Relaxed structures from a DFT study of AlH2F adsorbed on W(110)

They can include metastable forms and reference structures, such as a clean host or a free molecule. Learned potentials proposed many of the starting structures, and made any amorphous part.

A slab (AlFH2W64), relaxed in rev-vdW-DF2 with the first 32 atoms held:
68
Lattice="10.9878 0 0 -3.6626 10.3594 0 0 0 22.5" pbc="T T F"
W 0 0 6
W 2.747 0 6
W 5.494 0 6
W 8.241 0 6
W -0.916 2.59 6
W 1.831 2.59 6
W 4.578 2.59 6
W 7.325 2.59 6
W -1.831 5.18 6
W 0.916 5.18 6
W 3.663 5.18 6
W 6.41 5.18 6
W -2.747 7.769 6
W 0 7.769 6
W 2.747 7.769 6
W 5.494 7.769 6
W 0.916 1.295 8.243
W 3.663 1.295 8.243
W 6.41 1.295 8.243
W 9.156 1.295 8.243
W 0 3.885 8.243
W 2.747 3.885 8.243
W 5.494 3.885 8.243
W 8.241 3.885 8.243
W -0.916 6.475 8.243
W 1.831 6.475 8.243
W 4.578 6.475 8.243
W 7.325 6.475 8.243
W -1.831 9.064 8.243
W 0.916 9.064 8.243
W 3.663 9.064 8.243
W 6.41 9.064 8.243
W 0.003 0.008 10.489
W 2.753 0.009 10.477
W -0.916 2.594 10.487
W 1.83 2.594 10.49
W 4.579 2.591 10.492
W 7.329 2.585 10.493
W 0.911 5.183 10.489
W 3.656 5.178 10.489
W 6.402 5.169 10.47
W 9.15 5.186 10.497
W -2.749 7.782 10.48
W -0.001 7.771 10.497
W 2.748 7.771 10.486
W 5.497 7.762 10.488
W 1.838 10.357 10.487
W 4.586 10.355 10.492
W 5.49 3.873 12.639
W 4.569 6.476 12.65
W 0.901 1.294 12.66
W 3.648 1.289 12.65
W 6.404 1.28 12.655
W 9.155 1.295 12.663
W 0.001 3.898 12.659
W 2.746 3.881 12.658
W 8.253 3.869 12.655
W 7.301 6.438 12.716
W -0.888 6.472 12.684
W 1.848 6.465 12.655
W -1.814 9.097 12.688
W 0.938 9.06 12.675
W 3.673 9.059 12.664
W 6.41 9.084 12.691
H -0.545 8.238 13.811
H 7.493 6.19 14.514
Al 7.863 7.94 14.768
F 8.073 8.065 16.411

A slab (AlFH2W64), relaxed in rev-vdW-DF2 with the first 32 atoms held:
68
Lattice="10.9878 0 0 -3.6626 10.3594 0 0 0 22.5" pbc="T T F"
W 0 0 6
W 2.747 0 6
W 5.494 0 6
W 8.241 0 6
W -0.916 2.59 6
W 1.831 2.59 6
W 4.578 2.59 6
W 7.325 2.59 6
W -1.831 5.18 6
W 0.916 5.18 6
W 3.663 5.18 6
W 6.41 5.18 6
W -2.747 7.769 6
W 0 7.769 6
W 2.747 7.769 6
W 5.494 7.769 6
W 0.916 1.295 8.243
W 3.663 1.295 8.243
W 6.41 1.295 8.243
W 9.156 1.295 8.243
W 0 3.885 8.243
W 2.747 3.885 8.243
W 5.494 3.885 8.243
W 8.241 3.885 8.243
W -0.916 6.475 8.243
W 1.831 6.475 8.243
W 4.578 6.475 8.243
W 7.325 6.475 8.243
W -1.831 9.064 8.243
W 0.916 9.064 8.243
W 3.663 9.064 8.243
W 6.41 9.064 8.243
W 2.742 0.003 10.493
W 10.982 0.004 10.49
W -0.918 2.6 10.49
W 1.832 2.59 10.485
W 4.586 2.584 10.498
W 7.333 2.584 10.468
W -1.822 5.19 10.472
W 0.922 5.179 10.49
W 3.666 5.177 10.484
W 6.418 5.174 10.498
W 0 7.77 10.494
W 2.75 7.764 10.49
W 5.494 7.769 10.485
W 8.236 7.773 10.493
W 1.824 10.347 10.472
W 4.568 10.358 10.49
W 5.467 3.904 12.647
W -0.914 6.476 12.645
W 0.915 9.062 12.645
W 0.908 1.293 12.663
W 3.644 1.294 12.656
W 6.392 1.284 12.732
W 9.166 1.288 12.674
W 0.007 3.878 12.652
W 2.748 3.883 12.657
W 8.245 3.905 12.732
W 1.835 6.472 12.653
W 4.581 6.474 12.657
W 7.319 6.493 12.656
W -1.835 9.067 12.658
W 3.672 9.061 12.652
W 6.408 9.072 12.663
H 6.067 1.486 14.515
H 7.943 4.146 14.514
Al 7.646 2.363 14.8
F 7.781 2.269 16.453

A slab (AlFH2W64), relaxed in rev-vdW-DF2 with the first 32 atoms held:
68
Lattice="10.9878 0 0 -3.6626 10.3594 0 0 0 22.5" pbc="T T F"
W 0 0 6
W 2.747 0 6
W 5.494 0 6
W 8.241 0 6
W -0.916 2.59 6
W 1.831 2.59 6
W 4.578 2.59 6
W 7.325 2.59 6
W -1.831 5.18 6
W 0.916 5.18 6
W 3.663 5.18 6
W 6.41 5.18 6
W -2.747 7.769 6
W 0 7.769 6
W 2.747 7.769 6
W 5.494 7.769 6
W 0.916 1.295 8.243
W 3.663 1.295 8.243
W 6.41 1.295 8.243
W 9.156 1.295 8.243
W 0 3.885 8.243
W 2.747 3.885 8.243
W 5.494 3.885 8.243
W 8.241 3.885 8.243
W -0.916 6.475 8.243
W 1.831 6.475 8.243
W 4.578 6.475 8.243
W 7.325 6.475 8.243
W -1.831 9.064 8.243
W 0.916 9.064 8.243
W 3.663 9.064 8.243
W 6.41 9.064 8.243
W 2.743 0.006 10.493
W 10.984 0.002 10.489
W -0.916 2.59 10.49
W 1.826 2.594 10.494
W 4.574 2.59 10.493
W 7.321 2.574 10.472
W 0.905 5.186 10.496
W 3.657 5.18 10.488
W 6.399 5.165 10.475
W 9.141 5.182 10.486
W -2.733 7.768 10.491
W 0.014 7.778 10.469
W 2.755 7.769 10.484
W 5.506 7.76 10.499
W 1.83 10.357 10.493
W 4.582 10.356 10.488
W 8.226 3.848 12.643
W -1.834 9.09 12.638
W 0.923 9.074 12.637
W 0.913 1.306 12.66
W 3.666 1.302 12.664
W 6.419 1.308 12.652
W 9.162 1.292 12.666
W -0.015 3.88 12.676
W 2.735 3.885 12.659
W 5.483 3.89 12.652
W -0.872 6.502 12.717
W 1.857 6.476 12.656
W 4.557 6.478 12.663
W 7.283 6.482 12.746
W 3.668 9.069 12.655
W 6.407 9.075 12.664
H -0.876 6.662 14.537
H 7.283 6.655 14.558
Al 8.74 5.524 14.774
F 8.767 5.149 16.391
